Relaxed structures from a DFT study of the reaction Si-O + H2 → Si-H + H-O of one molecule with one Si-O bond in amorphous HfSiO4

They can include metastable forms, forms that only their symmetry keeps from distorting, and reference structures, such as a clean host or a free molecule. Many lattices were held, and may come from another functional. Learned potentials proposed many of the starting structures, and made any amorphous part.

A cell of the film with the gas or its products, at a minimum along the reaction's path (2 H, 18 Hf, 72 O and 18 Si atoms), relaxed in r2SCAN+rVV10:
110
Lattice="11.5174 -0.1137 0.3405 -0.1137 11.4599 0.1998 0.3405 0.1998 11.2879" pbc="T T T"
O 0.677 8.402 0.897
O 4.518 -0.024 0.981
O 9.611 8.989 1.208
O 8.214 11.25 1.223
Hf 1.205 1.486 1.252
O 8.57 2.226 1.267
O 0.967 3.458 1.346
O 11.1 0.33 1.445
Si 10.698 7.763 1.392
Si 8.499 3.888 1.486
O 10.014 4.247 1.886
O 7.465 6.999 1.92
O 2.493 6.272 2.119
O 3.364 9.228 2.06
Hf 7.682 9.202 2.152
Hf 1.857 8.138 2.439
Si 4.422 10.372 2.401
O 5.872 9.725 2.567
Hf 9.614 0.577 2.672
Si 11.297 3.682 2.715
O 7.479 4.127 2.725
O 10.558 7.06 2.848
O 2.113 0.965 2.867
O 4.972 6.276 3.195
O 10.954 2.231 3.423
Si 3.409 5.912 3.39
Hf 6.887 6.229 3.695
O 0.934 9.361 3.703
O 8.193 10.675 3.685
O 11.485 4.823 3.845
O 4.094 11.108 3.823
O 7.792 8.171 4.034
Si 10.407 6.031 4.124
Si 2.988 0.597 4.155
O 8.671 1.651 4.188
O 3.018 4.572 4.165
O 8.858 5.544 4.301
O 2.86 7.223 4.353
O 10.815 11.319 4.637
Hf 7.87 3.539 4.742
Si 0.45 10.354 4.837
O 3.627 1.848 4.916
O 6.267 4.697 4.864
Hf 7.305 0.208 5.011
O 6.531 2.073 5.313
O 10.917 6.753 5.447
O 1.785 11.251 5.388
Hf 10.577 1.573 5.632
Si 7.587 8.32 5.644
O 9.777 3.503 5.716
O 0.881 2.31 5.767
Hf 2.524 3.582 5.816
O 3.946 9.079 5.798
O 6.711 6.98 5.853
Si 3.176 7.651 5.888
O 6.559 9.586 5.954
O 8.699 0.181 6.324
O 5.235 11.465 6.335
O 11.358 9.392 6.431
O 4.491 3.913 6.553
O 8.842 8.584 6.573
Si 5.056 9.89 6.64
Hf 4.987 1.962 6.705
O 1.767 7.679 6.691
O 7.765 4.295 6.823
Hf 5.824 5.365 6.789
O 4.061 6.601 6.774
O 1.807 4.917 6.994
O 11.09 0.289 7.175
Si 9.342 4.115 7.199
Hf 11.28 7.416 7.247
O 3.063 1.996 7.36
Hf 1.5 0.817 7.451
Hf 9.667 10.211 7.576
O 9.929 5.497 7.821
O 9.885 2.793 8.026
O 6.262 2.291 8.19
O 4.804 9.648 8.198
O 2.301 10.642 8.331
Hf 2.399 6.26 8.376
O 0.419 6.53 8.722
O 10.479 8.607 8.721
O 5.951 5.455 8.761
O 0.593 1.88 8.855
Si 3.348 9.596 9.041
H 7.745 4.281 9.113
O 2.912 8.068 9.087
O 8.8 10.43 9.325
Si 10.689 2.459 9.445
H 8.218 3.887 9.537
O 3.452 5.166 9.619
O 4.857 0.94 9.757
Si 5.947 2.127 9.758
O 8.555 7.052 9.813
Hf 10.232 5.748 9.922
Si 5 5.021 10.026
O 10.756 3.88 10.216
O 9.767 1.425 10.282
O 5.364 3.48 10.424
Hf 9.302 8.903 10.417
O 3.659 10.13 10.54
O 7.19 1.64 10.672
Si 4.003 0.171 10.883
O 2.635 0.978 11.103
O 5.474 5.999 11.236
Si 8.581 1.29 11.349
Hf 7.263 6.756 11.353
O 10.606 7.086 11.392
O 7.527 8.837 11.408
O 8.469 5.028 11.506

A cell of the film with the gas or its products, at a minimum along the reaction's path (2 H, 18 Hf, 72 O and 18 Si atoms), relaxed in r2SCAN+rVV10:
110
Lattice="11.5174 -0.1137 0.3405 -0.1137 11.4599 0.1998 0.3405 0.1998 11.2879" pbc="T T T"
O 0.693 8.348 0.856
O 8.669 2.313 1.138
O 9.636 8.962 1.132
Hf 1.28 1.386 1.242
O 4.458 11.428 1.2
Si 10.703 7.709 1.315
O 8.269 11.288 1.254
Si 8.516 3.931 1.375
O 11.103 0.408 1.58
O 0.809 3.243 1.696
O 10.002 4.339 1.865
O 7.441 6.971 1.885
O 2.51 6.32 2.135
O 3.398 9.241 2.119
Hf 7.748 9.167 2.139
Hf 1.837 8.188 2.443
Si 4.484 10.372 2.431
O 7.442 4.193 2.576
O 5.95 9.754 2.599
Hf 9.553 0.55 2.778
O 10.559 7.027 2.784
O 2.161 0.907 2.883
Si 11.079 3.652 2.878
O 4.961 6.209 3.348
Si 3.368 5.936 3.437
O 7.896 1.505 3.564
O 0.898 9.502 3.626
O 10.269 2.447 3.721
Hf 6.923 6.161 3.668
O 8.359 10.505 3.749
O 4.179 11.124 3.858
O 11.419 4.806 3.955
O 7.821 8.084 3.99
Si 10.381 6.07 4.114
Si 3.039 0.587 4.188
O 2.944 4.599 4.201
O 8.869 5.483 4.269
O 2.792 7.266 4.363
O 10.978 0.062 4.527
Hf 7.89 3.353 4.485
Si 0.432 10.446 4.822
Hf 7.206 0.17 4.933
O 3.676 1.85 4.929
O 6.46 4.605 4.956
O 10.885 6.905 5.362
O 1.822 11.257 5.422
O 6.657 2.06 5.529
Si 7.564 8.304 5.582
O 0.908 2.313 5.804
Hf 2.547 3.554 5.838
O 6.664 6.981 5.791
O 3.877 9.107 5.829
O 6.507 9.565 5.838
Hf 10.562 1.687 5.95
Si 3.105 7.68 5.902
O 9.288 3.401 5.993
O 8.745 0.261 6.139
O 11.322 9.436 6.369
O 5.226 11.451 6.381
O 4.506 3.877 6.516
O 8.778 8.588 6.556
Si 5.054 9.864 6.627
Hf 5.707 5.425 6.725
O 4.006 6.611 6.737
O 1.72 7.674 6.73
Hf 5.044 1.954 6.786
O 1.858 4.865 7.06
Hf 11.234 7.398 7.23
O 11.111 0.265 7.314
O 3.097 1.947 7.384
O 7.641 4.625 7.381
Hf 1.586 0.713 7.498
Hf 9.63 10.222 7.51
Si 9.269 4.122 7.552
O 10.12 5.539 7.675
O 10.243 2.731 7.958
O 4.916 9.551 8.187
O 6.302 2.372 8.264
H 7.298 4.748 8.296
Hf 2.348 6.235 8.434
O 2.437 10.578 8.361
O 5.762 5.466 8.732
O 10.499 8.667 8.656
O 0.408 6.552 8.75
O 0.754 1.738 8.976
H 8.92 4.183 9.097
O 3.007 8.009 9.107
Si 3.479 9.52 9.061
O 8.725 10.386 9.241
Si 10.875 2.394 9.486
O 3.347 5.133 9.745
O 8.546 7.044 9.724
O 4.916 0.944 9.776
Si 5.984 2.156 9.822
Hf 10.213 5.626 9.864
Si 4.916 5.025 10.069
O 9.822 1.399 10.226
O 10.986 3.827 10.234
Hf 9.302 8.872 10.337
O 5.36 3.499 10.482
O 3.835 10.062 10.547
O 7.244 1.655 10.691
O 2.675 0.846 11.072
Si 3.976 11.576 11.084
O 5.475 6.026 11.224
Si 8.66 1.312 11.339
Hf 7.274 6.769 11.297
O 10.563 7.038 11.329
O 8.494 5.031 11.367
O 7.548 8.829 11.384

A cell of the film after the reaction (2 H, 18 Hf, 72 O and 18 Si atoms), relaxed in r2SCAN+rVV10:
110
Lattice="11.5174 -0.1137 0.3405 -0.1137 11.4599 0.1998 0.3405 0.1998 11.2879" pbc="T T T"
O 0.682 8.335 0.879
O 4.604 -0.007 0.973
O 8.691 2.28 1.138
O 9.628 8.949 1.135
Hf 1.28 1.38 1.242
O 8.263 11.265 1.242
Si 10.693 7.701 1.348
Si 8.521 3.895 1.381
O 11.102 0.4 1.591
O 0.794 3.212 1.77
O 10 4.315 1.886
O 7.431 6.938 1.886
O 2.481 6.309 2.144
Hf 7.739 9.138 2.135
O 3.382 9.279 2.1
Hf 1.851 8.192 2.449
Si 4.49 10.394 2.402
O 7.425 4.156 2.562
O 5.941 9.738 2.561
Hf 9.54 0.526 2.783
O 10.534 7.024 2.817
O 2.172 0.87 2.867
Si 11.055 3.637 2.928
O 4.938 6.138 3.317
Si 3.344 5.903 3.437
O 7.868 1.468 3.545
O 0.884 9.477 3.633
Hf 6.89 6.13 3.673
O 8.349 10.475 3.736
O 10.211 2.453 3.776
O 4.205 11.138 3.845
O 11.393 4.801 3.994
O 7.806 8.056 3.98
Si 10.345 6.059 4.141
Si 3.042 0.578 4.183
O 2.901 4.581 4.214
O 8.842 5.447 4.262
O 2.806 7.25 4.367
O 10.963 0.047 4.533
Hf 7.866 3.318 4.466
Si 0.417 10.43 4.823
Hf 7.175 0.152 4.923
O 3.657 1.846 4.934
O 6.464 4.576 4.985
O 10.815 6.874 5.418
O 1.816 11.242 5.412
O 6.613 2.034 5.499
Si 7.497 8.293 5.559
O 6.538 7.004 5.731
O 0.885 2.299 5.805
O 3.851 9.105 5.826
O 6.459 9.573 5.79
Hf 2.524 3.546 5.863
Si 3.115 7.661 5.908
Hf 10.527 1.677 5.991
O 8.718 0.236 6.134
O 9.144 3.349 6.077
O 11.303 9.408 6.365
O 5.198 11.451 6.403
O 4.492 3.878 6.534
O 8.682 8.575 6.569
Si 5.028 9.862 6.62
O 1.734 7.664 6.743
Hf 5.033 1.956 6.798
Hf 5.724 5.409 6.771
O 4.005 6.6 6.76
O 1.849 4.867 7.086
O 11.09 0.236 7.314
O 7.816 5.126 7.274
Hf 11.272 7.346 7.266
O 3.083 1.937 7.384
Hf 1.578 0.688 7.475
Hf 9.611 10.177 7.487
Si 9.241 4.135 7.576
O 10.231 5.462 7.771
O 10.282 2.727 7.952
H 7.862 5.764 8.018
O 6.347 2.461 8.22
O 4.919 9.527 8.178
O 2.44 10.56 8.338
Hf 2.392 6.227 8.463
O 10.486 8.615 8.638
O 5.731 5.531 8.752
O 0.462 6.554 8.828
O 0.767 1.701 8.97
H 8.772 4.077 9.038
O 3.021 8.011 9.143
Si 3.488 9.523 9.061
O 8.739 10.347 9.238
Si 10.888 2.356 9.471
O 4.959 0.989 9.725
O 8.568 6.974 9.697
Si 6.037 2.204 9.781
O 3.347 5.114 9.792
Hf 10.272 5.597 9.918
Si 4.926 5.039 10.086
O 9.843 1.355 10.216
O 10.977 3.777 10.25
Hf 9.307 8.834 10.331
O 5.404 3.519 10.477
O 3.85 10.118 10.523
O 7.283 1.667 10.649
Si 4.125 0.174 10.85
O 2.72 0.918 11.06
Si 8.678 1.288 11.325
O 5.477 6.022 11.262
Hf 7.29 6.718 11.298
O 8.521 4.991 11.364
O 10.555 7.024 11.362
O 7.558 8.774 11.36

A cell of the film with the gas or its products, at a minimum along the reaction's path (2 H, 18 Hf, 72 O and 18 Si atoms), relaxed in r2SCAN+rVV10:
110
Lattice="11.2157 -0.1662 -0.1465 -0.1664 11.2739 -0.4924 -0.1392 -0.4889 11.7162" pbc="T T T"
O 2.5 9.427 -0.408
O -0.041 6.425 -0.142
O 6.932 9.02 -0.136
Si 7.997 10.314 -0.14
Si 9.155 3.051 -0.008
O 8.459 6.773 -0.038
Si 2.187 2.135 0.341
O 7.612 3.474 0.328
O 5.705 5.065 0.283
Hf 6.044 7.194 0.313
O 1.062 3.271 0.375
O 9.505 10.199 0.391
Hf 0.117 4.833 1.016
O 7.452 0.269 1.078
O 4.54 8.032 1.108
O 0.874 8.392 1.073
O 9.851 2.943 1.474
Hf 2.869 9.046 1.526
Si 8.665 6.773 1.568
Hf 10.706 9.434 1.714
Hf 5.692 0.662 1.843
O 3.753 10.889 1.835
O 2.534 1.8 1.919
O 5.687 2.572 1.912
O 7.128 6.41 2.024
O 9.705 5.604 2.126
O 1.529 5.702 2.064
O 9.273 8.095 2.212
O 1.289 10.665 2.156
Hf 6.287 4.378 2.298
Si 2.634 0.516 2.868
O 2.589 7.992 3.174
O 4.803 4.864 3.398
Si 1.776 6.635 3.351
Hf 9.802 2.522 3.514
O 10.378 9.928 3.638
H 4.164 2.685 3.731
O 7.694 4.01 3.739
Si 10.255 5.709 3.744
O 6.062 0.284 3.764
O 0.017 1.495 3.88
O 10.809 4.235 3.899
O 0.237 7.036 3.858
O 8.446 1.234 4.077
H 4.133 2.321 4.376
O 2.67 0.66 4.458
O 2.496 5.739 4.482
Si 4.046 5.38 4.725
O 9.261 6.46 4.722
Si 7.058 0.916 4.848
Hf 10.069 8.353 4.936
Hf 0.862 0.095 5.056
O 4.893 6.702 5.128
O 8.223 8.951 5.158
Si 7.454 3.694 5.346
O 0.98 9.43 5.297
O 6.545 2.361 5.449
O 9.008 3.352 5.837
O 5.584 9.168 5.776
O 4.002 4.303 5.926
Si 7.112 9.699 6.026
O 7.269 -0.004 6.171
O 6.87 4.825 6.318
Si 4.871 7.819 6.265
O 0.657 6.772 6.665
O 0.845 1.001 6.76
O 3.377 7.952 6.88
O 10.389 8.649 6.932
Hf 1.41 8.636 7.031
O 0.014 4.162 7.23
Si 9.672 3.576 7.333
Si 3.574 4.214 7.475
O 5.726 7.283 7.585
O 7.457 9.39 7.609
Si 0.744 5.546 7.691
O 3.051 2.785 7.877
O 2.395 5.343 7.862
O 1.76 10.429 8.03
O 8.947 4.823 8.12
O 9.426 2.205 8.158
Hf 6.805 5.531 8.163
Hf 1.889 1.244 8.378
O 4.742 4.955 8.355
Hf 9.392 9.108 8.588
O 10.158 -0.317 8.953
Hf 3.698 6.86 9.012
O 8.017 7.106 8.958
O 1.943 8.122 8.999
O 0.169 5.903 9.159
O 3.775 0.651 9.335
Si 10.142 1.255 9.288
Hf 6.436 8.525 9.305
O 4.479 8.936 9.308
O 0.449 1.96 9.489
O 7.149 4.454 9.834
Hf 2.832 10.12 9.765
O 10.359 7.903 9.895
O 7.895 9.879 9.941
Hf 9.496 5.793 9.99
O 5.59 6.721 10.031
O 5.674 2.339 10.279
Si 4.431 1.372 10.636
O 2.76 6.274 10.581
O 9.271 1.349 10.694
Hf 1.047 7.342 10.744
Si 6.388 3.609 10.955
O 9.67 3.875 11.02
O 1.824 0.268 11.228
O 3.362 2.347 11.373
O 4.705 0.05 11.57

A cell of the film with the gas or its products, at a minimum along the reaction's path (2 H, 18 Hf, 72 O and 18 Si atoms), relaxed in r2SCAN+rVV10:
110
Lattice="11.2157 -0.1662 -0.1465 -0.1664 11.2739 -0.4924 -0.1392 -0.4889 11.7162" pbc="T T T"
O 2.522 9.424 -0.44
O -0.017 6.424 -0.161
O 6.95 9.027 -0.162
Si 8.026 10.312 -0.173
O 8.481 6.784 -0.054
Si 9.176 3.047 -0.025
Si 2.214 2.142 0.289
O 1.086 3.276 0.339
O 7.626 3.45 0.308
O 5.726 5.055 0.267
Hf 6.075 7.189 0.284
O 9.535 10.189 0.354
O 7.496 0.276 1.046
Hf 0.138 4.832 0.995
O 0.9 8.399 1.042
O 4.564 8.015 1.08
O 9.875 2.947 1.456
Hf 2.899 9.04 1.492
Si 8.685 6.778 1.554
Hf 10.737 9.44 1.685
Hf 5.728 0.653 1.804
O 3.787 10.881 1.777
O 2.582 1.809 1.861
O 5.69 2.557 1.926
O 7.147 6.407 2.005
O 9.728 5.611 2.108
O 1.54 5.689 2.07
O 9.3 8.103 2.192
O 1.334 10.673 2.152
Hf 6.282 4.369 2.287
Si 2.688 0.531 2.812
O 2.601 7.998 3.141
Si 1.792 6.642 3.343
O 4.781 4.812 3.382
Hf 9.805 2.513 3.494
O 10.427 9.937 3.605
O 6.058 0.271 3.733
O 7.698 4.024 3.722
Si 10.261 5.717 3.73
O 0.252 7.036 3.849
O 0.009 1.473 3.85
O 10.792 4.236 3.903
O 8.43 1.243 4.044
O 2.746 0.745 4.391
O 2.524 5.779 4.492
Si 4.066 5.375 4.71
O 9.266 6.484 4.695
Si 7.042 0.922 4.816
Hf 10.087 8.374 4.899
Hf 0.94 0.099 4.993
H 2.079 2.962 5.029
H 1.546 3.477 4.959
O 4.937 6.691 5.09
O 8.249 8.992 5.119
Si 7.452 3.691 5.324
O 1.029 9.439 5.262
O 6.521 2.371 5.399
O 5.605 9.161 5.743
O 9.001 3.334 5.826
O 4.051 4.298 5.909
Si 7.126 9.714 5.995
O 7.256 0.012 6.148
Si 4.899 7.808 6.23
O 6.884 4.821 6.307
O 0.674 6.764 6.649
O 0.903 0.986 6.707
O 3.404 7.933 6.845
O 10.417 8.655 6.893
Hf 1.435 8.627 6.993
O 0.018 4.158 7.206
Si 9.678 3.57 7.315
Si 3.6 4.205 7.451
O 5.75 7.279 7.556
O 7.477 9.39 7.575
Si 0.761 5.534 7.669
O 2.413 5.328 7.833
O 3.085 2.775 7.854
O 1.78 10.419 7.998
O 9.44 2.201 8.145
O 8.959 4.82 8.104
Hf 6.824 5.529 8.148
Hf 1.919 1.234 8.338
O 4.761 4.952 8.339
Hf 9.414 9.101 8.552
O 10.178 -0.323 8.928
O 8.039 7.108 8.934
Hf 3.721 6.855 8.98
O 1.966 8.116 8.965
O 0.19 5.889 9.141
O 3.806 0.634 9.294
Si 10.167 1.249 9.266
Hf 6.457 8.525 9.274
O 4.5 8.932 9.276
O 0.475 1.952 9.447
Hf 2.852 10.114 9.729
O 7.175 4.461 9.827
O 10.381 7.896 9.86
O 7.92 9.874 9.909
Hf 9.516 5.792 9.971
O 5.613 6.72 10.003
O 5.701 2.341 10.24
Si 4.459 1.369 10.589
O 2.782 6.271 10.552
O 9.31 1.346 10.679
Hf 1.07 7.338 10.712
Si 6.411 3.602 10.936
O 9.682 3.878 11.006
O 1.848 0.267 11.189
O 3.381 2.351 11.306
O 4.739 0.06 11.535

A cell of the film after the reaction (2 H, 18 Hf, 72 O and 18 Si atoms), relaxed in r2SCAN+rVV10:
110
Lattice="11.2157 -0.1662 -0.1465 -0.1664 11.2739 -0.4924 -0.1392 -0.4889 11.7162" pbc="T T T"
O 2.442 9.57 -0.383
O -0.026 6.514 -0.117
O 6.971 9.029 -0.138
Si 8.007 10.351 -0.109
Si 9.205 3.105 -0.02
O 8.489 6.807 -0.023
Si 2.022 2.109 0.122
O 1.058 3.385 0.167
O 7.683 3.54 0.343
O 5.733 5.096 0.329
Hf 6.07 7.22 0.333
O 9.517 10.279 0.45
Hf 0.153 4.887 0.978
O 7.404 0.263 1.111
O 4.536 8.026 1.093
O 0.867 8.501 1.107
O 9.93 2.982 1.453
O 1.904 1.388 1.569
Si 8.712 6.828 1.581
Hf 2.869 9.037 1.565
Hf 10.745 9.551 1.778
O 3.786 10.795 1.819
Hf 5.648 0.716 1.901
O 5.886 2.628 1.906
O 9.736 5.637 2.129
O 1.565 5.684 2.081
O 7.171 6.48 2.054
O 9.357 8.147 2.211
Hf 6.314 4.434 2.346
O 1.456 10.658 2.531
H 3.894 1.77 2.634
Si 2.811 0.682 2.727
O 2.654 7.937 3.198
Si 1.81 6.604 3.381
Hf 9.793 2.542 3.503
O 4.786 4.722 3.477
Si 10.276 5.716 3.748
O 10.351 9.982 3.708
O 6.001 0.309 3.819
O 7.727 4.057 3.767
O 10.809 4.236 3.918
O 0.274 7.025 3.878
O -0.013 1.508 3.975
O 8.413 1.264 4.051
O 2.743 0.95 4.423
O 2.501 5.689 4.518
O 9.281 6.475 4.721
H 3.231 1.691 4.814
Si 4.038 5.296 4.781
Si 7.049 0.934 4.856
Hf 0.899 0.064 5.029
Hf 10.096 8.354 4.962
O 4.909 6.605 5.184
O 8.249 8.944 5.191
O 1.004 9.403 5.279
O 6.533 2.383 5.449
Si 7.454 3.713 5.359
O 9.005 3.377 5.839
O 5.609 9.118 5.76
O 3.938 4.186 5.962
Si 7.122 9.696 6.032
O 7.268 -0.008 6.165
O 6.858 4.824 6.345
Si 4.909 7.77 6.278
O 1.067 0.953 6.739
O 0.675 6.763 6.67
O 3.415 7.902 6.893
O 10.431 8.668 6.948
Hf 1.463 8.619 7.013
Si 9.645 3.603 7.341
O -0.012 4.181 7.252
Si 3.553 4.182 7.537
O 5.776 7.283 7.601
O 7.468 9.42 7.625
Si 0.737 5.552 7.714
O 2.383 5.324 7.907
O 1.892 10.388 7.947
O 3.061 2.764 8
O 9.304 2.228 8.13
O 8.942 4.86 8.134
Hf 6.818 5.532 8.191
O 4.735 4.968 8.358
Hf 1.902 1.207 8.501
Hf 9.42 9.177 8.585
O 10.19 -0.251 8.918
Hf 3.715 6.849 9.044
O 8.039 7.122 8.984
O 1.976 8.139 9.006
Si 10.11 1.329 9.238
O 0.169 5.957 9.173
O 3.889 0.634 9.339
O 0.366 2.133 9.328
Hf 6.484 8.526 9.329
O 4.515 8.909 9.313
Hf 2.9 10.097 9.716
O 7.128 4.445 9.846
O 10.379 7.984 9.899
Hf 9.517 5.845 10
O 5.613 6.718 10.048
O 7.933 9.908 9.966
O 5.68 2.337 10.388
O 2.755 6.349 10.632
O 1.719 0.422 10.729
Si 4.447 1.346 10.689
O 9.297 1.399 10.68
Hf 1.044 7.439 10.757
Si 6.408 3.622 11.009
O 9.699 3.937 10.996
O 3.345 2.265 11.459
O 4.661 0.016 11.623

A cell of the film with the gas or its products, at a minimum along the reaction's path (2 H, 18 Hf, 72 O and 18 Si atoms), relaxed in r2SCAN+rVV10:
110
Lattice="11.5174 -0.1137 0.3405 -0.1137 11.4599 0.1998 0.3405 0.1998 11.2879" pbc="T T T"
O 0.649 8.444 0.945
O 4.477 0.009 0.979
O 9.583 9.01 1.235
O 8.169 11.251 1.234
Hf 1.165 1.533 1.259
O 8.514 2.224 1.308
O 0.918 3.506 1.341
Si 10.675 7.793 1.438
O 11.077 0.348 1.461
Si 8.443 3.891 1.49
O 9.954 4.272 1.898
O 7.451 6.989 1.925
O 3.357 9.239 2.05
O 2.472 6.287 2.119
Hf 7.646 9.208 2.163
Si 4.391 10.404 2.397
Hf 1.855 8.156 2.457
O 5.846 9.77 2.569
Hf 9.572 0.588 2.664
Si 11.25 3.718 2.712
O 7.445 4.152 2.745
O 2.076 1.015 2.873
O 10.516 7.093 2.893
O 4.949 6.282 3.201
O 10.927 2.258 3.417
Si 3.385 5.917 3.39
Hf 6.858 6.232 3.707
O 0.942 9.362 3.741
O 8.163 10.69 3.692
O 4.044 11.136 3.814
O 11.441 4.84 3.861
O 7.741 8.186 4.045
Si 2.951 0.636 4.156
O 8.66 1.674 4.198
O 2.987 4.576 4.157
Si 10.375 6.053 4.159
O 8.834 5.547 4.343
O 2.836 7.22 4.361
O 10.792 11.316 4.614
Hf 7.854 3.563 4.783
Si 0.428 10.368 4.847
O 3.599 1.883 4.916
O 6.244 4.711 4.888
Hf 7.271 0.229 5.009
O 6.517 2.102 5.33
O 1.749 11.29 5.393
O 10.887 6.766 5.486
Hf 10.563 1.584 5.572
Si 7.535 8.346 5.659
O 0.848 2.351 5.753
O 9.734 3.474 5.836
Hf 2.495 3.613 5.821
O 3.905 9.102 5.769
O 6.676 6.996 5.865
Si 3.148 7.67 5.89
O 6.502 9.607 5.968
O 8.646 0.183 6.329
O 5.194 11.507 6.286
O 11.323 9.425 6.448
O 4.457 3.942 6.564
O 8.795 8.622 6.581
Si 4.989 9.941 6.614
Hf 4.955 1.993 6.708
O 1.744 7.713 6.697
Hf 5.803 5.385 6.82
O 4.04 6.642 6.798
O 7.717 4.353 6.859
O 1.79 4.958 6.997
O 11.025 0.347 7.151
Si 9.271 4.149 7.287
Hf 11.262 7.441 7.277
Hf 1.43 0.876 7.448
O 3.029 2.011 7.36
Hf 9.629 10.239 7.586
O 9.899 5.528 7.878
O 6.232 2.332 8.189
O 4.664 9.782 8.169
O 9.657 2.901 8.258
Hf 2.401 6.293 8.383
O 2.147 10.675 8.361
O 0.421 6.563 8.742
H 6.835 7.945 8.652
O 10.457 8.638 8.736
O 0.523 1.967 8.816
O 5.964 5.444 8.789
H 6.292 8.443 8.779
Si 3.237 9.661 9.043
O 2.872 8.113 9.097
O 8.782 10.453 9.347
Si 10.633 2.519 9.533
O 3.453 5.192 9.618
O 4.846 0.965 9.758
Si 5.934 2.156 9.757
O 8.594 7.055 9.86
Si 4.997 5.032 10.042
Hf 10.267 5.767 9.974
O 10.797 3.913 10.335
O 9.805 1.422 10.384
Hf 9.293 8.927 10.44
O 5.343 3.49 10.453
O 3.569 10.195 10.538
O 7.196 1.666 10.642
Si 3.961 0.227 10.881
O 2.613 1.068 11.103
O 5.455 6.019 11.251
Si 8.552 1.297 11.369
Hf 7.253 6.754 11.354
O 10.616 7.096 11.445
O 7.513 8.84 11.42
O 8.405 4.976 11.466

A cell of the film after the reaction (2 H, 18 Hf, 72 O and 18 Si atoms), relaxed in r2SCAN+rVV10:
110
Lattice="11.5174 -0.1137 0.3405 -0.1137 11.4599 0.1998 0.3405 0.1998 11.2879" pbc="T T T"
O 0.685 8.369 0.925
O 4.412 -0.014 1.084
O 9.62 8.968 1.171
O 8.233 11.211 1.197
O 8.577 2.189 1.283
O 11.164 0.356 1.432
Hf 1.207 1.594 1.353
O 0.982 3.566 1.383
Si 10.697 7.741 1.396
Si 8.485 3.853 1.471
O 9.982 4.246 1.915
O 7.478 6.921 1.867
O 3.436 9.14 2.067
Hf 7.701 9.157 2.121
O 2.443 6.246 2.257
Hf 1.877 8.13 2.462
O 5.915 9.767 2.522
Si 4.427 10.329 2.452
Hf 9.634 0.543 2.622
Si 11.287 3.73 2.734
O 7.468 4.102 2.716
O 10.515 7.043 2.849
O 2.153 0.944 2.906
O 4.99 6.22 3.148
O 11.031 2.232 3.396
Si 3.44 5.934 3.48
O 8.276 10.616 3.631
Hf 6.896 6.165 3.656
O 0.971 9.321 3.743
O 11.451 4.832 3.9
O 7.872 8.077 3.937
O 4.082 10.998 3.905
O 8.724 1.647 4.13
Si 10.37 6.04 4.145
Si 2.998 0.538 4.201
O 3.044 4.616 4.294
O 8.852 5.478 4.331
O 3.032 7.306 4.425
O 10.853 11.287 4.584
Hf 7.868 3.502 4.753
Si 0.452 10.327 4.85
O 3.675 1.782 4.946
O 6.261 4.661 4.873
Hf 7.321 0.145 4.951
O 6.523 2.021 5.229
O 1.773 11.222 5.426
Hf 10.599 1.546 5.535
O 10.859 6.794 5.457
Si 7.518 8.359 5.506
O 6.462 9.615 5.5
O 0.898 2.317 5.754
O 9.745 3.413 5.83
O 6.668 6.991 5.764
Hf 2.567 3.553 5.889
Si 3.246 7.689 5.991
O 3.985 9.109 6.149
O 8.712 0.173 6.258
O 11.324 9.381 6.435
O 8.693 8.69 6.522
O 4.528 3.869 6.624
O 5.539 11.401 6.614
Hf 5.037 1.9 6.67
O 1.78 7.644 6.699
O 7.728 4.309 6.841
Hf 5.842 5.365 6.799
O 4.067 6.575 6.872
Si 5.284 9.791 6.871
O 11.026 0.328 7.125
O 1.837 4.855 7.092
Si 9.283 4.121 7.262
Hf 11.297 7.392 7.261
O 3.115 1.842 7.375
Hf 1.395 0.872 7.459
Hf 9.631 10.2 7.542
H 6.123 8.934 7.735
O 9.933 5.504 7.824
O 6.26 2.192 8.209
O 9.64 2.915 8.284
Hf 2.42 6.26 8.404
O 4.316 10.247 8.388
O 1.72 10.598 8.537
O 0.437 6.526 8.732
O 10.419 8.555 8.678
O 0.542 2.03 8.779
O 5.982 5.385 8.786
H 4.742 10.976 8.915
O 2.852 8.141 9.125
Si 2.899 9.719 9.209
O 8.79 10.416 9.31
Si 10.643 2.529 9.531
O 3.464 5.178 9.647
O 4.93 0.776 9.842
Si 5.955 2.057 9.768
O 8.569 7.006 9.807
Hf 10.259 5.736 9.934
Si 5.009 4.949 10.03
O 9.837 1.391 10.347
O 5.288 3.38 10.406
O 10.808 3.904 10.361
Hf 9.283 8.877 10.39
O 7.221 1.639 10.674
O 3.242 10.293 10.694
Si 3.896 0.272 11.002
O 2.711 1.328 11.153
O 5.482 5.895 11.263
Hf 7.258 6.686 11.317
Si 8.602 1.264 11.352
O 8.444 4.929 11.441
O 10.625 7.056 11.398
O 7.515 8.787 11.376
